Relaxed surfaces of Mn5Ge3C (P63/mcm)

Miller indices refer to the conventional cell with roughly a = 7.2 Å, c = 5.0 Å. A slab's termination, or an adsorbate's site, needn't be the most stable one. Unless it was free, the lattice is the bulk crystal's, which may come from another functional.

A (11-22) slab (10 C, 30 Ge and 50 Mn atoms, net moment 150.6 μB), relaxed in r2SCAN:
90
Lattice="8.7579 0 0 0 12.4089 0 0 0 23.8344" pbc="T T F"
Ge 0.177 0 6.982
Ge 8.252 3.74 7.362
Ge 8.252 8.669 7.362
Mn 4.573 1.39 7.536
Mn 4.573 11.019 7.536
C 5.911 0 7.65
Mn 1.322 2.133 7.603
Ge 3.297 3.673 7.602
Mn 5.784 3.993 7.572
Mn 5.784 8.416 7.572
Ge 3.297 8.736 7.602
Mn 1.322 10.275 7.603
C 1.412 6.204 7.785
Mn 3.301 6.204 7.933
Mn 8.304 6.204 7.909
Ge 2.612 0 8.182
Mn 7.23 1.362 8.392
Mn 7.23 11.047 8.392
Ge 5.842 6.204 8.732
Mn 1.571 4.733 9.259
Mn 1.571 7.676 9.259
Ge 5.386 2.544 9.661
Ge 5.386 9.865 9.661
Mn 2.906 2.077 9.771
Mn 7.223 4.264 9.832
C 2.912 6.204 9.833
Mn 7.223 8.145 9.832
Mn 2.906 10.332 9.771
Mn 5.305 0 9.938
C 7.314 0 9.863
Mn 0.606 0 9.97
Ge 0.389 2.56 9.958
Ge 0.389 9.849 9.958
Mn 4.359 4.833 10.427
Mn 4.359 7.576 10.427
Ge 8.602 6.204 10.521
Ge 3.076 0 11.194
Mn 7.383 1.401 11.384
Mn 7.383 11.008 11.384
Ge 2.465 3.67 11.702
Mn 2.313 6.204 11.742
Ge 2.465 8.739 11.702
C 0 0 11.917
Mn 4.379 2.04 11.917
Mn 0 4.113 11.917
C 4.379 6.204 11.917
Mn 0 8.296 11.917
Mn 4.379 10.369 11.917
Ge 6.293 3.67 12.132
Mn 6.445 6.204 12.093
Ge 6.293 8.739 12.132
Mn 1.375 1.401 12.45
Mn 1.375 11.008 12.45
Ge 5.682 0 12.64
Ge 0.156 6.204 13.314
Mn 4.399 4.833 13.407
Mn 4.399 7.576 13.407
Mn 3.452 0 13.896
Mn 8.152 0 13.865
Ge 8.369 2.56 13.876
Ge 8.369 9.849 13.876
C 1.444 0 13.971
Mn 1.534 4.264 14.002
C 5.846 6.204 14.001
Mn 1.534 8.145 14.002
Mn 5.852 2.077 14.063
Mn 5.852 10.332 14.063
Ge 3.372 2.544 14.174
Ge 3.372 9.865 14.174
Mn 7.187 4.733 14.576
Mn 7.187 7.676 14.576
Ge 2.916 6.204 15.102
Mn 1.528 1.362 15.443
Mn 1.528 11.047 15.443
Ge 6.146 0 15.652
Mn 0.454 6.204 15.926
Mn 5.457 6.204 15.901
C 7.346 6.204 16.05
C 2.847 0 16.184
Mn 7.436 2.133 16.231
Ge 5.461 3.673 16.233
Ge 5.461 8.736 16.233
Mn 7.436 10.275 16.231
Mn 4.185 1.39 16.298
Mn 2.974 3.993 16.262
Mn 2.974 8.416 16.262
Mn 4.185 11.019 16.298
Ge 0.506 3.74 16.472
Ge 0.506 8.669 16.472
Ge 8.581 0 16.853

A (10-11) slab (6 C, 18 Ge and 30 Mn atoms, net moment 88.7 μB), relaxed in r2SCAN with the first 21 atoms held:
54
Lattice="7.1643 0 0 3.5821 7.9918 0 0 0 25.4884" pbc="T T F"
Ge 1.466 2.765 10.527
Mn 7.164 4.799 10.498
Mn 4.387 6.116 11.051
C 0 0 11.15
Mn 6.36 1.875 11.25
Mn 3.582 3.193 11.802
Ge 9.28 5.226 11.773
Mn 1.609 0.794 12.128
Ge 4.232 0.794 12.128
Ge 5.698 4.353 12.482
Mn 7.164 6.386 12.454
Mn 9.942 7.704 13.006
C 7.164 1.588 13.105
Mn 7.969 3.463 13.205
Ge 5.048 6.814 13.729
Mn 3.582 4.781 13.757
Ge 2.933 2.381 14.083
Mn 5.555 2.381 14.083
Ge 8.631 5.94 14.438
Mn 7.164 7.974 14.409
Mn 0.804 1.3 14.961
C 3.81 4.917 7.151
Mn 4.311 3.109 7.393
Mn 9.925 6.521 7.431
Ge 2.088 2.088 7.699
Mn 7.007 7.901 7.673
Ge 7.717 5.436 7.916
Ge 5.708 0.999 8.056
Mn 5.176 5.625 8.349
Mn 7.087 3.072 8.46
Mn 2.679 4.532 9.182
C 3.561 6.414 9.207
Mn 0.813 0.314 9.312
Mn 3.643 1.568 9.807
Ge 5.035 3.635 9.81
Ge 6.528 7.163 10.095
Mn 9.134 7.241 10.203
Mn 6.352 5.034 15.045
C 7.199 3.196 15.076
Mn 3.604 6.438 15.732
Ge 5.703 0.476 15.774
Ge 4.219 4.012 16.051
Mn 8.74 4.009 16.162
Mn 3.583 1.631 16.35
Ge 5.719 7.636 16.601
Mn 6.384 2.95 16.874
Mn 8.01 6.581 17.009
C 7.145 4.801 17.136
Mn 5.451 5.468 17.713
Ge 1.463 2.033 17.834
Mn 7.083 0.025 17.925
Ge 2.865 5.586 18.173
Mn 3.634 3.247 18.426
Ge 4.996 1.19 18.458

A (11-20) slab (6 C, 18 Ge and 30 Mn atoms, net moment 89.5 μB), relaxed in r2SCAN:
54
Lattice="5.0373 0 0 0 12.4089 0 0 0 24.6621" pbc="T T F"
Ge 3.778 2.459 7.141
Ge 3.778 9.95 7.141
Mn 3.778 0 7.402
Mn 1.259 1.439 7.925
Mn 1.259 10.97 7.925
Ge 3.778 6.204 7.999
Mn 2.544 4.071 8.667
Mn 5.012 4.071 8.667
Mn 2.544 8.338 8.667
Mn 5.012 8.338 8.667
C 0.019 0 8.779
C 2.5 0 8.779
Ge 1.259 6.204 9.164
Mn 3.778 1.409 9.661
Mn 3.778 11 9.661
Ge 1.259 2.537 10.204
Ge 1.259 9.872 10.204
Mn 1.259 0 10.353
Mn 3.778 6.204 10.79
Ge 3.778 3.715 10.862
Ge 3.778 8.694 10.862
Mn 1.259 4.82 11.483
Mn 1.259 7.589 11.483
Ge 3.778 0 11.72
Mn 0 2.093 12.331
Mn 2.519 2.093 12.331
C 0 6.204 12.331
C 2.519 6.204 12.331
Mn 0 10.316 12.331
Mn 2.519 10.316 12.331
Ge 1.259 0 12.942
Mn 3.778 4.82 13.18
Mn 3.778 7.589 13.18
Ge 1.259 3.715 13.8
Ge 1.259 8.694 13.8
Mn 1.259 6.204 13.873
Mn 3.778 0 14.31
Ge 3.778 2.537 14.458
Ge 3.778 9.872 14.458
Mn 1.259 1.409 15.001
Mn 1.259 11 15.001
Ge 3.778 6.204 15.498
C 2.537 0 15.883
C 5.019 0 15.883
Mn 0.025 4.071 15.995
Mn 2.494 4.071 15.995
Mn 0.025 8.338 15.995
Mn 2.494 8.338 15.995
Mn 3.778 1.439 16.738
Ge 1.259 6.204 16.663
Mn 3.778 10.97 16.738
Mn 1.259 0 17.26
Ge 1.259 2.459 17.521
Ge 1.259 9.95 17.521

A (10-10) slab (4 C, 12 Ge and 20 Mn atoms, net moment 59.2 μB), relaxed in r2SCAN:
36
Lattice="5.0373 0 0 0 7.1643 0 0 0 25.5638" pbc="T T F"
Ge 3.778 1.466 7.025
Ge 1.259 5.698 7.025
Mn 0 3.582 7.566
Mn 2.519 3.582 7.566
Mn 1.259 0.784 8.259
Mn 3.778 6.381 8.259
C 0 0 9.67
C 2.519 0 9.67
Mn 3.778 1.595 9.697
Ge 1.259 2.918 9.654
Ge 3.778 4.246 9.654
Mn 1.259 5.569 9.697
Mn 1.259 0.814 11.074
Mn 3.778 6.35 11.074
Mn 0 3.582 11.732
Mn 2.519 3.582 11.732
Ge 3.778 1.463 12.222
Ge 1.259 5.701 12.222
Ge 1.259 2.119 13.342
Ge 3.778 5.045 13.342
Mn 0 0 13.831
Mn 2.519 0 13.831
Mn 3.778 2.768 14.49
Mn 1.259 4.396 14.49
Ge 3.778 0.664 15.91
Mn 1.259 1.987 15.866
C 0 3.582 15.894
C 2.519 3.582 15.894
Mn 3.778 5.177 15.866
Ge 1.259 6.5 15.91
Mn 3.778 2.798 17.305
Mn 1.259 4.366 17.305
Mn 0 0 17.998
Mn 2.519 0 17.998
Ge 1.259 2.116 18.539
Ge 3.778 5.049 18.539
